Relaxed structures: Fm-3m PbS(110) on P3121 B2O3(01-11)

3 cells of PbS(110) on 2 of B2O3(01-11), with [1-10] along [2-1-10]; the film is strained by +2.9% and +1.0% in the plane and −2.0% along its normal. The learned potential PET-MAD placed the film on the substrate, for up to three pairs of terminations. DFT then relaxed up to 6 Å on each side of the interface, with the rest of the substrate held and the rest of the film rigid, and the same atoms of each slab alone.

The interface (60 B, 90 O, 33 Pb and 33 S atoms), relaxed in r2SCAN+rVV10:
216
Lattice="4.3238 0 0 0 18.0125 0 0 0 51.84" pbc="T T F"
O 2.57 7.676 6.554
O 0.408 16.682 6.554
O 0.463 1.024 6.843
O 2.625 10.03 6.843
B 1.991 8.814 7
B 4.153 17.82 7
O 4.031 5.937 7.082
O 1.869 14.944 7.082
O 1.55 4.587 7.388
O 3.712 13.593 7.388
B 0.189 4.744 7.467
B 3.13 6.854 7.502
B 2.351 13.751 7.467
B 0.968 15.86 7.502
B 2.34 3.559 7.802
O 3.711 3.671 7.79
O 0.888 8.745 7.835
B 0.178 12.565 7.802
O 1.549 12.678 7.79
O 3.05 17.751 7.835
B 0.723 1.622 8.055
B 2.885 10.628 8.055
O 1.826 2.389 8.262
O 3.988 11.395 8.262
O 2.824 7.083 8.834
O 0.662 16.089 8.834
B 3.348 0.27 9.056
B 1.186 9.276 9.056
O 0.051 1.181 9.181
O 2.213 10.187 9.181
O 0.146 5.863 9.982
B 3.411 6.724 10.017
O 2.308 14.869 9.982
B 1.249 15.73 10.017
O 0.484 8.847 10.141
O 2.646 17.853 10.141
O 1.846 4.427 10.601
O 4.008 13.433 10.601
O 3.703 3.112 11.044
B 0.813 5.228 10.991
O 1.541 12.118 11.044
B 2.975 14.235 10.991
B 2.342 3.252 11.085
B 0.18 12.258 11.085
O 2.838 7.156 11.193
O 0.677 16.162 11.193
B 2.959 0.071 11.45
B 0.172 2.049 11.379
O 1.535 2.202 11.432
B 0.797 9.078 11.45
B 2.334 11.055 11.379
O 3.697 11.209 11.432
O 4 0.864 11.844
O 1.838 9.87 11.844
O 0.524 5.508 12.302
O 2.686 14.514 12.302
B 3.355 7.589 12.393
O 0.103 8.443 12.45
B 1.193 16.595 12.393
O 2.265 17.449 12.45
O 2.265 4.308 13.393
B 1.193 5.161 13.45
O 0.103 13.314 13.393
B 3.355 14.168 13.45
O 2.686 7.243 13.541
O 0.524 16.249 13.541
O 4 2.881 13.999
O 1.838 11.887 13.999
O 1.535 1.542 14.41
B 2.959 3.673 14.393
O 3.697 10.548 14.41
B 0.797 12.679 14.393
B 0.172 1.696 14.464
B 2.334 10.702 14.464
O 0.647 5.597 14.624
O 2.809 14.603 14.624
B 2.334 0.492 14.784
O 3.697 0.645 14.838
B 0.172 9.498 14.784
O 1.535 9.652 14.838
B 2.959 7.521 14.855
B 0.797 16.527 14.855
O 4 8.313 15.249
O 1.838 17.319 15.249
O 2.686 3.951 15.707
O 0.524 12.957 15.707
B 1.193 6.032 15.798
B 3.355 15.039 15.798
O 2.265 6.886 15.855
O 0.103 15.892 15.855
O 0.103 2.751 16.799
O 2.265 11.757 16.799
B 3.355 3.604 16.855
O 0.524 5.686 16.946
B 1.193 12.611 16.855
O 2.686 14.692 16.946
O 1.838 1.324 17.404
O 4 10.33 17.404
B 2.329 0.122 17.84
B 0.744 2.05 17.767
O 1.543 8.998 17.839
B 2.959 11.122 17.811
O 3.694 17.98 17.781
B 0.179 9.164 17.916
O 2.817 4.044 18.033
O 0.671 13.05 18.043
B 0.172 16.924 18.14
B 2.345 7.95 18.198
O 1.533 17.075 18.182
B 0.812 5.968 18.256
O 3.707 8.094 18.253
B 2.976 14.957 18.261
O 1.849 6.759 18.659
O 3.999 15.77 18.663
O 0.372 2.243 19.075
O 2.691 11.401 19.132
B 3.38 4.478 19.201
B 1.274 13.418 19.221
O 0.134 5.317 19.257
O 2.311 14.319 19.272
O 0.127 10.1 20.05
O 2.113 0.97 20.097
B 1.064 1.864 20.169
B 3.399 10.979 20.247
O 2.747 4.102 20.355
O 0.686 13.004 20.383
O 1.855 8.767 20.884
O 3.911 17.827 21.112
B 2.773 0.546 21.234
B 0.793 9.6 21.15
O 3.705 7.435 21.305
B 2.335 7.585 21.317
O 0.741 2.459 21.366
O 1.473 16.503 21.431
B 0.098 16.613 21.449
O 3.034 11.367 21.498
B 0.185 6.376 21.645
B 3.062 4.34 21.673
B 0.992 13.203 21.705
B 2.273 15.41 21.707
O 3.639 15.54 21.727
O 1.546 6.554 21.763
O 4.032 5.185 22.063
B 1.836 2.42 22.191
O 1.797 14.225 22.152
O 2.46 1.197 22.416
O 0.507 10.024 22.398
O 2.444 3.547 22.624
B 4.022 11.204 22.557
O 0.471 12.436 22.69
S 3.267 11.047 24.487
Pb 3.526 13.818 24.62
Pb 3.575 7.618 24.84
S 3.678 17.031 24.82
Pb 3.752 1.71 24.871
S 3.634 5.022 25.138
Pb 1.112 10.924 26.439
S 1.344 13.857 26.526
S 1.42 7.94 26.614
Pb 1.473 16.841 26.641
S 1.605 1.847 26.664
Pb 1.475 4.843 26.846
S 3.538 11.109 28.773
Pb 3.583 13.871 28.833
Pb 3.592 1.853 28.917
Pb 3.589 7.913 28.892
S 3.643 17.126 28.901
S 3.608 5.173 29
S 1.44 1.994 30.882
Pb 1.44 4.996 30.882
S 1.44 7.998 30.882
Pb 1.44 11 30.882
S 1.44 14.002 30.882
Pb 1.44 17.004 30.882
Pb 3.602 1.994 32.941
S 3.602 4.996 32.941
Pb 3.602 7.998 32.941
S 3.602 11 32.941
Pb 3.602 14.002 32.941
S 3.602 17.004 32.941
S 1.44 1.994 35
Pb 1.44 4.996 35
S 1.44 7.998 35
Pb 1.44 11 35
S 1.44 14.002 35
Pb 1.44 17.004 35
Pb 3.602 1.994 37.059
S 3.602 4.996 37.059
Pb 3.602 7.998 37.059
S 3.602 11 37.059
Pb 3.602 14.002 37.059
S 3.602 17.004 37.059
S 1.44 1.994 39.117
Pb 1.44 4.996 39.117
S 1.44 7.998 39.117
Pb 1.44 11 39.117
S 1.44 14.002 39.117
Pb 1.44 17.004 39.117
Pb 3.599 2.113 41.102
S 3.603 4.875 41.075
Pb 3.599 8.117 41.102
S 3.603 10.879 41.075
Pb 3.599 14.122 41.102
S 3.603 16.883 41.075
S 1.441 2.069 43.433
Pb 1.435 5.068 43.369
S 1.441 8.073 43.433
Pb 1.435 11.072 43.369
S 1.441 14.077 43.433
Pb 1.435 17.076 43.369
Pb 3.603 2.277 45.235
S 3.6 4.925 45.163
Pb 3.603 8.281 45.235
S 3.6 10.929 45.163
Pb 3.603 14.285 45.235
S 3.6 16.933 45.163

The strained slab of Fm-3m PbS(110) alone (33 Pb and 33 S atoms), relaxed in r2SCAN+rVV10:
66
Lattice="4.3238 0 0 0 18.0125 0 0 0 33.6" pbc="T T F"
Pb 3.547 1.659 6.577
S 3.549 5.021 6.647
Pb 3.548 7.664 6.575
S 3.547 11.023 6.648
Pb 3.548 13.666 6.576
S 3.548 17.028 6.647
S 1.385 1.876 8.367
Pb 1.387 4.852 8.442
S 1.387 7.881 8.366
Pb 1.385 10.856 8.443
S 1.387 13.884 8.366
Pb 1.386 16.86 8.441
Pb 3.546 1.837 10.691
S 3.549 5.112 10.718
Pb 3.547 7.841 10.692
S 3.548 11.117 10.719
Pb 3.547 13.846 10.692
S 3.549 17.121 10.718
S 1.386 1.957 12.683
Pb 1.386 4.959 12.683
S 1.386 7.961 12.683
Pb 1.386 10.963 12.683
S 1.386 13.965 12.683
Pb 1.386 16.967 12.683
Pb 3.548 1.957 14.742
S 3.548 4.959 14.742
Pb 3.548 7.961 14.742
S 3.548 10.963 14.742
Pb 3.548 13.965 14.742
S 3.548 16.967 14.742
S 1.386 1.957 16.801
Pb 1.386 4.959 16.801
S 1.386 7.961 16.801
Pb 1.386 10.963 16.801
S 1.386 13.965 16.801
Pb 1.386 16.967 16.801
Pb 3.548 1.957 18.86
S 3.548 4.959 18.86
Pb 3.548 7.961 18.86
S 3.548 10.963 18.86
Pb 3.548 13.965 18.86
S 3.548 16.967 18.86
S 1.386 1.957 20.918
Pb 1.386 4.959 20.918
S 1.386 7.961 20.918
Pb 1.386 10.963 20.918
S 1.386 13.965 20.918
Pb 1.386 16.967 20.918
Pb 3.545 2.076 22.903
S 3.549 4.838 22.876
Pb 3.545 8.08 22.903
S 3.549 10.842 22.876
Pb 3.545 14.084 22.903
S 3.549 16.846 22.876
S 1.386 2.032 25.234
Pb 1.381 5.031 25.17
S 1.386 8.036 25.234
Pb 1.381 11.035 25.17
S 1.386 14.04 25.234
Pb 1.381 17.039 25.17
Pb 3.548 2.24 27.036
S 3.546 4.888 26.965
Pb 3.548 8.244 27.036
S 3.546 10.892 26.965
Pb 3.548 14.248 27.036
S 3.546 16.896 26.965
